Relaxed structures: Pnma PdSi(111) on P-3m1 ZrS2(0001)

2 cells of PdSi(111) on 8 of ZrS2(0001), with [01-1] along [11-20]; the film is strained by +4.8% and +0.2% in the plane and −2.0% along its normal. The learned potential PET-MAD placed the film on the substrate, for up to three pairs of terminations. DFT then relaxed up to 6 Å on each side of the interface, with the rest of the substrate held and the rest of the film rigid, and the same atoms of each slab alone.

The interface (40 Pd, 64 S, 40 Si and 32 Zr atoms), relaxed in r2SCAN+rVV10:
176
Lattice="-7.3558 0 0 3.6779 -12.7406 0 0 0 48" pbc="T T F"
S -1.84 -11.686 7.095
S 1.838 -11.686 7.095
S -3.679 -8.501 7.095
S -0.001 -8.501 7.095
S -5.518 -5.316 7.095
S -1.84 -5.316 7.095
S -3.679 -2.131 7.095
S -0.001 -2.131 7.095
Zr -1.843 -9.568 8.533
Zr 1.835 -9.568 8.533
Zr -3.681 -6.383 8.533
Zr -0.004 -6.383 8.533
Zr -5.52 -3.198 8.533
Zr -1.843 -3.198 8.533
Zr -3.682 -0.013 8.533
Zr -0.004 -0.013 8.533
S -3.678 -10.621 9.967
S 0 -10.621 9.967
S -1.839 -7.436 9.967
S 1.839 -7.436 9.967
S -3.678 -4.251 9.967
S 0 -4.251 9.967
S -5.517 -1.066 9.967
S -1.839 -1.066 9.967
S -1.839 -11.679 12.889
S 1.839 -11.679 12.889
S -3.678 -8.494 12.889
S 0 -8.494 12.889
S -5.517 -5.309 12.889
S -1.839 -5.309 12.889
S -3.678 -2.123 12.889
S 0 -2.123 12.889
Zr -1.839 -9.555 14.329
Zr 1.839 -9.555 14.329
Zr -3.678 -6.37 14.329
Zr 0 -6.37 14.329
Zr -5.517 -3.185 14.329
Zr -1.839 -3.185 14.329
Zr -3.678 0 14.329
Zr 0 0 14.329
S -3.678 -10.617 15.77
S 0 -10.617 15.77
S -1.839 -7.432 15.77
S 1.839 -7.432 15.77
S -3.678 -4.247 15.77
S 0 -4.247 15.77
S -5.517 -1.062 15.77
S -1.839 -1.062 15.77
S -1.839 -11.679 18.745
S 1.839 -11.679 18.745
S -3.678 -8.494 18.745
S 0 -8.494 18.745
S -5.517 -5.309 18.745
S -1.839 -5.309 18.745
S -3.678 -2.123 18.745
S 0 -2.123 18.745
Zr -1.839 -9.555 20.186
Zr 1.839 -9.555 20.186
Zr -3.678 -6.37 20.186
Zr 0 -6.37 20.186
Zr -5.517 -3.185 20.186
Zr -1.839 -3.185 20.186
Zr -3.678 0 20.186
Zr 0 0 20.186
S -3.678 -10.617 21.627
S 0 -10.617 21.627
S -1.839 -7.432 21.627
S 1.839 -7.432 21.627
S -3.678 -4.247 21.627
S 0 -4.247 21.627
S -5.517 -1.062 21.627
S -1.839 -1.062 21.627
S -1.883 -11.679 24.532
S 1.823 -11.731 24.487
S -3.637 -8.501 24.51
S -0.07 -8.498 24.504
S -5.541 -5.29 24.554
S -1.858 -5.286 24.575
S -3.7 -2.211 24.59
S -0.043 -2.205 24.605
Zr 1.82 -9.52 25.817
Zr -3.716 -0.03 25.91
Zr -0.021 -0.036 25.944
Zr -1.855 -9.548 26.05
Zr -3.705 -6.389 25.963
Zr -0.019 -6.404 25.967
Zr -5.544 -3.208 26.03
Zr -1.882 -3.198 26.081
S 0.048 -10.657 27.323
S -3.768 -10.632 27.385
S 1.817 -7.484 27.389
S -5.543 -1.035 27.441
S -1.855 -7.385 27.481
S -0.029 -4.318 27.549
S -1.886 -1.034 27.483
S -3.718 -4.334 27.551
Pd -5.617 -3.715 29.291
Pd -0.399 -10.16 29.572
Pd -1.614 -4.076 29.609
Pd -3.48 -10.473 29.729
Si -1.757 -6.478 30.192
Si -7.115 -0.06 30.338
Si 1.769 -9.631 30.472
Pd -2.021 -1.276 30.451
Pd -4.058 -7.649 30.591
Si -3.62 -3.251 30.58
Si 0.178 -12.107 30.717
Si -5.451 -5.672 30.66
Si 0.083 -2.712 30.786
Si -1.934 -8.961 30.907
Pd 0.344 -7.681 30.855
Pd -5.066 -1.328 30.86
Pd -1.969 -11.483 31.842
Pd -0.239 -5.148 31.852
Pd 2.399 -11.66 31.954
Pd -3.183 -5.28 31.968
Si -3.364 -7.772 32.845
Si -1.54 -1.397 32.796
Pd 1.787 -9.035 33.003
Pd -3.746 -2.674 33.031
Si 0.22 -11.117 33.134
Si -5.354 -4.754 33.103
Si 0.302 -7.1 33.218
Si -5.208 -0.709 33.224
Pd -1.262 -9.142 33.33
Pd 0.575 -2.771 33.257
Si -3.482 -10.395 33.505
Si -1.661 -3.994 33.501
Pd -1.866 -6.511 34.311
Pd -0.039 -0.173 34.321
Pd -4.889 -6.715 34.58
Pd -3.05 -0.344 34.58
Si 2.244 -9.216 35.405
Si -3.273 -2.846 35.405
Pd 0 -10.451 35.59
Pd -5.516 -4.081 35.59
Si -1.559 -12.565 35.698
Si 0.28 -6.194 35.698
Si -1.448 -8.475 35.783
Si 0.391 -2.104 35.783
Pd -3.006 -10.584 35.894
Pd -1.167 -4.213 35.894
Si 2.107 -11.823 36.076
Si -3.41 -5.452 36.076
Pd -3.617 -7.959 36.911
Pd -1.778 -1.589 36.911
Pd 0.756 -8.116 37.104
Pd -4.761 -1.745 37.104
Si 0.553 -10.622 37.978
Si -4.964 -4.252 37.978
Pd -1.655 -11.829 38.064
Pd 0.184 -5.459 38.064
Si -1.41 -7.611 38.26
Si -6.927 -1.24 38.26
Pd 2.687 -11.983 38.418
Si -3.065 -9.879 38.416
Pd -2.83 -5.612 38.418
Si -1.226 -3.509 38.416
Si -5.099 -6.826 38.612
Si -3.26 -0.455 38.612
Pd 2.063 -9.317 39.336
Pd -3.454 -2.947 39.336
Pd -0.896 -9.549 39.772
Pd -6.412 -3.179 39.772
Si -0.969 -11.915 40.522
Pd -1.303 -6.846 40.549
Si 0.87 -5.544 40.522
Pd -6.82 -0.476 40.549
Si -3.123 -9.059 40.845
Pd -4.285 -6.89 40.817
Si -1.284 -2.688 40.845
Pd -2.446 -0.52 40.817
Si 2.94 -11.211 40.851
Si -2.577 -4.841 40.851
Si 0.798 -7.987 40.977
Si -4.719 -1.617 40.977

The strained slab of Pnma PdSi(111) alone (40 Pd and 40 Si atoms), relaxed in r2SCAN+rVV10:
80
Lattice="-7.3558 0 0 3.6779 -12.7406 0 0 0 25.6" pbc="T T F"
Pd -0.4 -10.143 7.101
Pd -5.917 -3.773 7.101
Pd -3.455 -10.389 7.381
Pd -1.616 -4.018 7.381
Si -1.719 -6.382 7.801
Si -7.236 -0.012 7.801
Si 1.758 -9.652 7.919
Si -3.759 -3.282 7.919
Pd -4.049 -7.672 8.144
Pd -2.21 -1.302 8.144
Si 0.095 -12.098 8.203
Si -5.422 -5.727 8.203
Si -1.886 -8.873 8.369
Pd 0.382 -7.682 8.39
Si -0.047 -2.503 8.369
Pd -5.135 -1.312 8.39
Pd -2.017 -11.531 9.443
Pd -0.178 -5.161 9.443
Pd 2.325 -11.674 9.562
Pd -3.192 -5.304 9.562
Si -3.362 -7.757 10.391
Si -1.523 -1.387 10.391
Pd 1.788 -9.045 10.548
Pd -3.729 -2.675 10.548
Si 0.173 -11.116 10.662
Si -5.343 -4.746 10.662
Pd -1.264 -9.129 10.833
Si 0.305 -7.105 10.77
Pd 0.575 -2.759 10.833
Si -5.212 -0.735 10.77
Si -3.496 -10.379 11.045
Si -1.657 -4.009 11.045
Pd -1.874 -6.53 11.901
Pd -0.035 -0.16 11.901
Pd -4.877 -6.708 12.127
Pd -3.038 -0.338 12.127
Si 2.256 -9.21 12.952
Si -3.261 -2.84 12.952
Pd 0.012 -10.444 13.137
Pd -5.504 -4.074 13.137
Si -1.547 -12.558 13.245
Si 0.292 -6.188 13.245
Si -1.436 -8.468 13.33
Si 0.403 -2.098 13.33
Pd -2.993 -10.577 13.441
Pd -1.155 -4.207 13.441
Si 2.119 -11.816 13.623
Si -3.398 -5.446 13.623
Pd -3.605 -7.953 14.458
Pd -1.766 -1.582 14.458
Pd 0.768 -8.109 14.651
Pd -4.749 -1.739 14.651
Si 0.565 -10.616 15.525
Si -4.952 -4.245 15.525
Pd -1.643 -11.823 15.611
Pd 0.196 -5.453 15.611
Si -1.398 -7.604 15.807
Si -6.915 -1.234 15.807
Pd 2.699 -11.976 15.965
Si -3.053 -9.872 15.963
Pd -2.818 -5.606 15.965
Si -1.214 -3.502 15.963
Si -5.087 -6.819 16.159
Si -3.248 -0.449 16.159
Pd 2.075 -9.31 16.883
Pd -3.442 -2.94 16.883
Pd -0.884 -9.542 17.319
Pd -6.401 -3.172 17.319
Si -0.957 -11.908 18.069
Pd -1.291 -6.84 18.096
Si 0.882 -5.538 18.069
Pd -6.808 -0.47 18.096
Si 2.952 -11.205 18.398
Si -3.111 -9.052 18.392
Pd -4.273 -6.884 18.363
Si -2.565 -4.834 18.398
Si -1.272 -2.682 18.392
Pd -2.434 -0.513 18.363
Si 0.81 -7.981 18.524
Si -4.707 -1.611 18.524

The interface (40 Pd, 64 S, 40 Si and 32 Zr atoms), relaxed in r2SCAN+rVV10:
176
Lattice="-7.3558 0 0 3.6779 -12.7406 0 0 0 48" pbc="T T F"
S -1.84 -11.686 7.019
S 1.838 -11.686 7.019
S -3.679 -8.501 7.019
S -0.001 -8.501 7.019
S -5.518 -5.316 7.019
S -1.84 -5.316 7.019
S -3.679 -2.131 7.019
S -0.001 -2.131 7.019
Zr -1.843 -9.568 8.457
Zr 1.835 -9.568 8.457
Zr -3.681 -6.383 8.457
Zr -0.004 -6.383 8.457
Zr -5.52 -3.198 8.457
Zr -1.843 -3.198 8.457
Zr -3.682 -0.013 8.457
Zr -0.004 -0.013 8.457
S -3.678 -10.621 9.89
S 0 -10.621 9.89
S -1.839 -7.436 9.89
S 1.839 -7.436 9.89
S -3.678 -4.251 9.89
S 0 -4.251 9.89
S -5.517 -1.066 9.89
S -1.839 -1.066 9.89
S -1.839 -11.679 12.813
S 1.839 -11.679 12.813
S -3.678 -8.494 12.813
S 0 -8.494 12.813
S -5.517 -5.309 12.813
S -1.839 -5.309 12.813
S -3.678 -2.123 12.813
S 0 -2.123 12.813
Zr -1.839 -9.555 14.253
Zr 1.839 -9.555 14.253
Zr -3.678 -6.37 14.253
Zr 0 -6.37 14.253
Zr -5.517 -3.185 14.253
Zr -1.839 -3.185 14.253
Zr -3.678 0 14.253
Zr 0 0 14.253
S -3.678 -10.617 15.694
S 0 -10.617 15.694
S -1.839 -7.432 15.694
S 1.839 -7.432 15.694
S -3.678 -4.247 15.694
S 0 -4.247 15.694
S -5.517 -1.062 15.694
S -1.839 -1.062 15.694
S -1.839 -11.679 18.669
S 1.839 -11.679 18.669
S -3.678 -8.494 18.669
S 0 -8.494 18.669
S -5.517 -5.309 18.669
S -1.839 -5.309 18.669
S -3.678 -2.123 18.669
S 0 -2.123 18.669
Zr -1.839 -9.555 20.11
Zr 1.839 -9.555 20.11
Zr -3.678 -6.37 20.11
Zr 0 -6.37 20.11
Zr -5.517 -3.185 20.11
Zr -1.839 -3.185 20.11
Zr -3.678 0 20.11
Zr 0 0 20.11
S -3.678 -10.617 21.551
S 0 -10.617 21.551
S -1.839 -7.432 21.551
S 1.839 -7.432 21.551
S -3.678 -4.247 21.551
S 0 -4.247 21.551
S -5.517 -1.062 21.551
S -1.839 -1.062 21.551
S 1.833 -11.65 24.45
S -5.485 -5.332 24.444
S -1.861 -5.309 24.41
S -3.692 -2.069 24.378
S -0.001 -2.066 24.404
S -1.855 -11.603 24.48
S -3.675 -8.483 24.531
S -0.017 -8.52 24.501
Zr -0.019 -6.335 25.806
Zr -5.519 -3.139 25.82
Zr -1.859 -3.111 25.79
Zr -3.678 -12.706 25.889
Zr -0.03 -12.71 25.86
Zr 1.851 -9.571 25.9
Zr -3.637 -6.314 25.918
Zr -1.851 -9.504 25.998
S -0.017 -4.201 27.235
S -3.673 -4.174 27.297
S -5.516 -1.044 27.326
S -1.864 -1.042 27.346
S -3.703 -10.623 27.43
S 0.013 -10.631 27.423
S 1.809 -7.401 27.409
S -1.785 -7.331 27.412
Pd 1.642 -10.372 29.319
Pd -0.252 -4.011 29.554
Si 1.684 -7.912 29.783
Si -0.175 -1.648 30.01
Si -0.561 -11.036 30.105
Si -2.519 -4.6 30.089
Pd -0.647 -6.824 30.166
Pd -2.451 -0.432 30.164
Si -1.872 -8.937 30.295
Si -3.755 -2.495 30.314
Pd -5.498 -0.33 30.413
Si 3.33 -11.798 30.494
Pd -3.681 -6.654 30.502
Si 1.527 -5.402 30.471
Pd -4.049 -9.337 31.35
Pd -5.893 -2.933 31.45
Pd 0.339 -9.117 31.61
Pd -1.552 -2.735 31.723
Si 0.057 -6.675 32.408
Si -1.779 -0.279 32.43
Pd -0.309 -11.774 32.608
Pd -2.148 -5.424 32.619
Si -1.88 -9.691 32.722
Si -3.753 -3.339 32.748
Si -3.612 -7.389 32.808
Si -5.457 -0.971 32.809
Pd -3.361 -11.638 32.926
Pd -5.208 -5.301 32.924
Si 1.793 -10.407 33.092
Si -0.052 -4.07 33.11
Pd 1.567 -7.916 33.932
Pd -0.261 -1.523 33.961
Pd -1.455 -7.723 34.19
Pd -3.291 -1.346 34.189
Si 0.187 -11.588 34.999
Si -1.652 -5.217 34.999
Pd -2.056 -10.353 35.183
Pd -3.895 -3.983 35.183
Si -3.615 -8.239 35.292
Si -5.454 -1.869 35.292
Si -3.505 -12.329 35.376
Si -5.343 -5.959 35.376
Pd 2.294 -10.22 35.488
Pd 0.455 -3.85 35.488
Si 0.05 -8.981 35.67
Si -1.789 -2.611 35.67
Pd -0.156 -6.482 36.494
Pd -1.995 -0.111 36.494
Pd -1.321 -12.691 36.702
Pd -3.16 -6.32 36.702
Si -1.492 -10.175 37.548
Si -3.331 -3.805 37.548
Pd -3.705 -8.952 37.704
Pd -5.543 -2.582 37.704
Si -5.309 -6.871 37.847
Si -7.148 -0.501 37.847
Si 2.223 -10.906 37.975
Pd 0.628 -8.828 38.04
Si 0.384 -4.536 37.975
Pd -1.211 -2.457 38.04
Si -1.631 -7.597 38.209
Si -3.47 -1.226 38.209
Pd 0.034 -11.526 38.867
Pd -1.805 -5.156 38.867
Pd -2.997 -11.301 39.226
Pd -4.836 -4.931 39.226
Si -3.064 -8.78 40.161
Pd 2.139 -7.557 40.203
Si -4.903 -2.41 40.161
Pd 0.3 -1.186 40.203
Si 2.19 -11.733 40.408
Pd -0.91 -7.429 40.435
Si 0.351 -5.363 40.408
Pd -2.748 -1.059 40.435
Si 0.931 -9.614 40.551
Si -0.908 -3.244 40.551
Si -1.308 -12.585 40.724
Si -3.147 -6.215 40.724
Pd -1.291 -10.182 41.059
Pd -3.13 -3.812 41.059

The strained slab of Pnma PdSi(111) alone (40 Pd and 40 Si atoms), relaxed in r2SCAN+rVV10:
80
Lattice="-7.3558 0 0 3.6779 -12.7406 0 0 0 25.6" pbc="T T F"
Pd 1.579 -10.414 7.037
Pd -0.259 -4.044 7.037
Si 1.572 -8.022 7.397
Si -0.267 -1.651 7.397
Si -0.629 -11.064 7.461
Si -2.466 -4.695 7.461
Si -1.894 -8.916 7.694
Pd -0.703 -6.794 7.714
Si -3.732 -2.547 7.693
Pd -2.541 -0.425 7.713
Si 3.323 -11.834 7.889
Pd -3.714 -6.707 7.894
Si 1.485 -5.464 7.889
Pd -5.554 -0.335 7.894
Pd -4.062 -9.319 8.884
Pd -5.9 -2.949 8.883
Pd 0.23 -9.078 9.229
Pd -1.607 -2.708 9.228
Si 0.059 -6.656 9.917
Si -1.78 -0.286 9.917
Pd -0.334 -11.779 10.072
Pd -2.173 -5.409 10.072
Si -1.954 -9.699 10.181
Si -3.616 -7.363 10.246
Si -3.793 -3.329 10.181
Si -5.455 -0.993 10.246
Pd -3.382 -11.672 10.382
Pd -5.221 -5.301 10.382
Si 1.77 -10.431 10.563
Si -0.069 -4.061 10.563
Pd 1.596 -7.908 11.432
Pd -0.243 -1.538 11.432
Pd -1.447 -7.731 11.655
Pd -3.286 -1.361 11.655
Si 0.202 -11.6 12.463
Si -1.637 -5.23 12.463
Pd -2.042 -10.366 12.648
Pd -3.881 -3.995 12.648
Si -3.49 -12.342 12.841
Si -3.601 -8.252 12.757
Si -5.329 -5.972 12.841
Si -5.44 -1.881 12.757
Pd 2.308 -10.233 12.953
Pd 0.469 -3.863 12.953
Si 0.065 -8.994 13.135
Si -1.774 -2.623 13.135
Pd -0.142 -6.494 13.959
Pd -1.981 -0.124 13.959
Pd -1.307 -12.703 14.167
Pd -3.146 -6.333 14.167
Si -1.478 -10.188 15.013
Si -3.316 -3.818 15.013
Pd -3.69 -8.964 15.169
Pd -5.529 -2.594 15.169
Si -5.295 -6.884 15.312
Si -7.134 -0.513 15.312
Si 2.237 -10.918 15.439
Si 0.398 -4.548 15.439
Pd 0.642 -8.84 15.505
Pd -1.197 -2.47 15.505
Si -1.616 -7.609 15.673
Si -3.455 -1.239 15.673
Pd 0.048 -11.539 16.331
Pd -1.791 -5.169 16.331
Pd -2.983 -11.313 16.691
Pd -4.822 -4.943 16.691
Si -3.05 -8.793 17.626
Si -4.889 -2.422 17.626
Pd 2.153 -7.569 17.668
Pd 0.314 -1.199 17.668
Si 2.204 -11.745 17.873
Pd -0.895 -7.442 17.899
Si 0.365 -5.375 17.873
Pd -2.734 -1.071 17.899
Si 0.945 -9.627 18.016
Si -0.894 -3.257 18.016
Si -1.294 -12.598 18.189
Si -3.133 -6.228 18.189
Pd -1.277 -10.195 18.523
Pd -3.116 -3.825 18.523

The interface (40 Pd, 64 S, 40 Si and 32 Zr atoms), relaxed in r2SCAN+rVV10:
176
Lattice="-7.3558 0 0 3.6779 -12.7406 0 0 0 48" pbc="T T F"
S -1.84 -11.686 6.919
S 1.838 -11.686 6.919
S -3.679 -8.501 6.919
S -0.001 -8.501 6.919
S -5.518 -5.316 6.919
S -1.84 -5.316 6.919
S -3.679 -2.131 6.919
S -0.001 -2.131 6.919
Zr -1.843 -9.568 8.358
Zr 1.835 -9.568 8.358
Zr -3.681 -6.383 8.358
Zr -0.004 -6.383 8.358
Zr -5.52 -3.198 8.358
Zr -1.843 -3.198 8.358
Zr -3.682 -0.013 8.358
Zr -0.004 -0.013 8.358
S -3.678 -10.621 9.791
S 0 -10.621 9.791
S -1.839 -7.436 9.791
S 1.839 -7.436 9.791
S -3.678 -4.251 9.791
S 0 -4.251 9.791
S -5.517 -1.066 9.791
S -1.839 -1.066 9.791
S -1.839 -11.679 12.713
S 1.839 -11.679 12.713
S -3.678 -8.494 12.713
S 0 -8.494 12.713
S -5.517 -5.309 12.713
S -1.839 -5.309 12.713
S -3.678 -2.123 12.713
S 0 -2.123 12.713
Zr -1.839 -9.555 14.154
Zr 1.839 -9.555 14.154
Zr -3.678 -6.37 14.154
Zr 0 -6.37 14.154
Zr -5.517 -3.185 14.154
Zr -1.839 -3.185 14.154
Zr -3.678 0 14.154
Zr 0 0 14.154
S -3.678 -10.617 15.595
S 0 -10.617 15.595
S -1.839 -7.432 15.595
S 1.839 -7.432 15.595
S -3.678 -4.247 15.595
S 0 -4.247 15.595
S -5.517 -1.062 15.595
S -1.839 -1.062 15.595
S -1.839 -11.679 18.57
S 1.839 -11.679 18.57
S -3.678 -8.494 18.57
S 0 -8.494 18.57
S -5.517 -5.309 18.57
S -1.839 -5.309 18.57
S -3.678 -2.123 18.57
S 0 -2.123 18.57
Zr -1.839 -9.555 20.011
Zr 1.839 -9.555 20.011
Zr -3.678 -6.37 20.011
Zr 0 -6.37 20.011
Zr -5.517 -3.185 20.011
Zr -1.839 -3.185 20.011
Zr -3.678 0 20.011
Zr 0 0 20.011
S -3.678 -10.617 21.451
S 0 -10.617 21.451
S -1.839 -7.432 21.451
S 1.839 -7.432 21.451
S -3.678 -4.247 21.451
S 0 -4.247 21.451
S -5.517 -1.062 21.451
S -1.839 -1.062 21.451
S -3.762 -8.521 24.333
S -1.879 -5.289 24.25
S -1.916 -11.73 24.413
S 1.79 -11.734 24.395
S -0.018 -8.542 24.35
S -5.516 -5.277 24.353
S -3.735 -2.156 24.377
S 0.018 -2.111 24.376
Zr -1.899 -9.529 25.712
Zr -3.64 -6.323 25.723
Zr -0.063 -6.311 25.676
Zr -1.841 -3.144 25.733
Zr 1.817 -9.624 25.763
Zr -5.563 -3.171 25.845
Zr -3.727 -0.067 25.816
Zr -0.057 -0.019 25.898
S -1.844 -7.401 27.176
S 1.795 -7.426 27.187
S -0.041 -4.269 27.217
S -0.102 -10.663 27.318
S -3.689 -10.534 27.32
S -1.935 -1.119 27.311
S -3.561 -4.31 27.359
S -5.589 -1.063 27.415
Si 1.326 -7.366 29.374
Si -0.483 -10.717 29.603
Si -2.602 -4.265 29.626
Pd -2.776 -9.798 29.715
Si -6.524 -1.128 29.653
Pd -4.816 -3.055 29.899
Si 3.213 -11.779 29.967
Si -0.815 -8.22 30.035
Pd -0.419 -3.16 30.046
Si -2.579 -1.764 29.979
Pd 1.599 -9.594 30.128
Si 1.255 -5.137 30.085
Pd 1.029 -12.198 30.924
Pd -1.002 -5.726 31.037
Pd -1.904 -12.033 31.167
Pd -3.91 -5.435 31.308
Si -2.328 -9.457 32.013
Si -4.061 -3.046 32.114
Pd -4.484 -8.186 32.246
Pd -6.283 -1.833 32.233
Si 1.284 -6.156 32.348
Si 3.231 -12.513 32.373
Si -0.424 -3.778 32.424
Si 1.401 -10.172 32.454
Pd -0.203 -8.091 32.512
Pd -1.943 -1.724 32.52
Si -2.432 -6.863 32.682
Si -4.151 -0.48 32.702
Pd -0.789 -10.695 33.535
Pd -2.57 -4.336 33.58
Pd -3.78 -10.528 33.807
Pd -5.622 -4.162 33.789
Si -3.984 -8.02 34.61
Si -5.823 -1.65 34.61
Pd 1.128 -6.785 34.794
Pd -0.711 -0.415 34.794
Si 1.408 -11.042 34.903
Si -0.431 -4.671 34.903
Si -0.32 -8.762 34.987
Si -2.159 -2.391 34.987
Pd -1.877 -6.652 35.099
Pd -3.716 -0.282 35.099
Si -2.282 -11.784 35.281
Si -4.121 -5.413 35.281
Pd -2.509 -9.285 36.107
Pd -4.348 -2.915 36.107
Pd 1.865 -9.104 36.348
Pd 0.026 -2.734 36.348
Si 1.676 -6.591 37.164
Si -0.163 -0.221 37.164
Pd 1.273 -11.733 37.373
Si -0.319 -9.683 37.418
Pd -0.566 -5.363 37.373
Si -2.158 -3.313 37.418
Si -2.007 -7.338 37.567
Si -3.846 -0.968 37.567
Pd -1.757 -11.633 37.657
Pd -3.596 -5.263 37.657
Si -3.989 -10.373 37.817
Si -5.828 -4.002 37.817
Pd -4.17 -7.901 38.63
Pd -6.008 -1.531 38.63
Pd 0.218 -7.757 38.745
Pd -1.621 -1.387 38.745
Si 1.85 -11.52 39.828
Pd -0.364 -10.273 39.796
Si 0.011 -5.15 39.828
Pd -2.203 -3.902 39.796
Si -1.935 -8.316 39.939
Si -3.774 -1.945 39.939
Pd -3.337 -10.259 40.077
Pd -5.176 -3.889 40.077
Si -1.765 -12.254 40.187
Si -3.604 -5.884 40.187
Si 1.726 -8.994 40.384
Si -0.113 -2.623 40.384
Pd 1.637 -6.631 40.834
Pd -0.202 -0.261 40.834
Pd -1.507 -6.392 41.157
Pd -3.346 -0.022 41.157

The strained slab of Pnma PdSi(111) alone (40 Pd and 40 Si atoms), relaxed in r2SCAN+rVV10:
80
Lattice="-7.3558 0 0 3.6779 -12.7406 0 0 0 25.6" pbc="T T F"
Si -0.9 -10.571 7.045
Si -2.741 -4.199 7.047
Si 3.094 -11.685 7.172
Pd -3.184 -9.478 7.234
Si -4.832 -7.498 7.158
Si 1.258 -5.319 7.17
Pd -5.026 -3.108 7.234
Si -6.676 -1.126 7.16
Si -0.962 -8.132 7.426
Si -2.806 -1.76 7.426
Pd 1.237 -9.471 7.471
Pd -0.607 -3.098 7.474
Pd 0.873 -12.167 8.28
Pd -0.963 -5.797 8.278
Pd -2.107 -11.926 8.697
Pd -3.944 -5.557 8.697
Si -2.276 -9.462 9.413
Si -4.116 -3.093 9.412
Si 3.028 -12.499 9.646
Pd -4.524 -8.234 9.616
Si 1.19 -6.128 9.645
Pd -6.362 -1.863 9.616
Si 1.384 -10.228 9.76
Si -0.454 -3.86 9.761
Pd -0.182 -8.133 9.903
Pd -2.02 -1.764 9.902
Si -2.389 -6.878 10.044
Si -4.228 -0.508 10.044
Pd -0.776 -10.739 10.948
Pd -2.616 -4.369 10.948
Pd -3.802 -10.55 11.144
Pd -5.641 -4.18 11.144
Si -4.003 -8.048 11.973
Si -5.842 -1.677 11.973
Pd 1.109 -6.813 12.158
Pd -0.729 -0.443 12.158
Si 1.389 -11.069 12.266
Si -0.449 -4.699 12.266
Si -0.339 -8.789 12.351
Si -2.178 -2.419 12.351
Pd -1.896 -6.68 12.462
Pd -3.735 -0.31 12.462
Si -2.301 -11.812 12.644
Si -4.14 -5.441 12.644
Pd -2.528 -9.313 13.471
Pd -4.367 -2.942 13.471
Pd 1.846 -9.132 13.711
Pd 0.007 -2.761 13.711
Si 1.657 -6.619 14.528
Si -0.181 -0.248 14.528
Pd 1.254 -11.761 14.737
Pd -0.585 -5.391 14.737
Si -0.338 -9.711 14.782
Si -2.176 -3.34 14.782
Si -2.026 -7.366 14.931
Si -3.865 -0.996 14.931
Pd -1.776 -11.661 15.021
Pd -3.614 -5.29 15.021
Si -4.008 -10.4 15.181
Si -5.847 -4.03 15.181
Pd -4.188 -7.929 15.994
Pd -6.027 -1.558 15.994
Pd 0.199 -7.785 16.108
Pd -1.64 -1.414 16.108
Si 1.831 -11.548 17.192
Pd -0.383 -10.3 17.16
Si -0.008 -5.177 17.192
Pd -2.222 -3.93 17.16
Si -1.954 -8.343 17.302
Si -3.793 -1.973 17.302
Pd -3.356 -10.287 17.44
Pd -5.195 -3.917 17.44
Si -1.784 -12.282 17.551
Si -3.623 -5.912 17.551
Si 1.707 -9.021 17.747
Si -0.132 -2.651 17.747
Pd 1.618 -6.659 18.197
Pd -0.221 -0.288 18.197
Pd -1.526 -6.42 18.52
Pd -3.365 -0.05 18.52
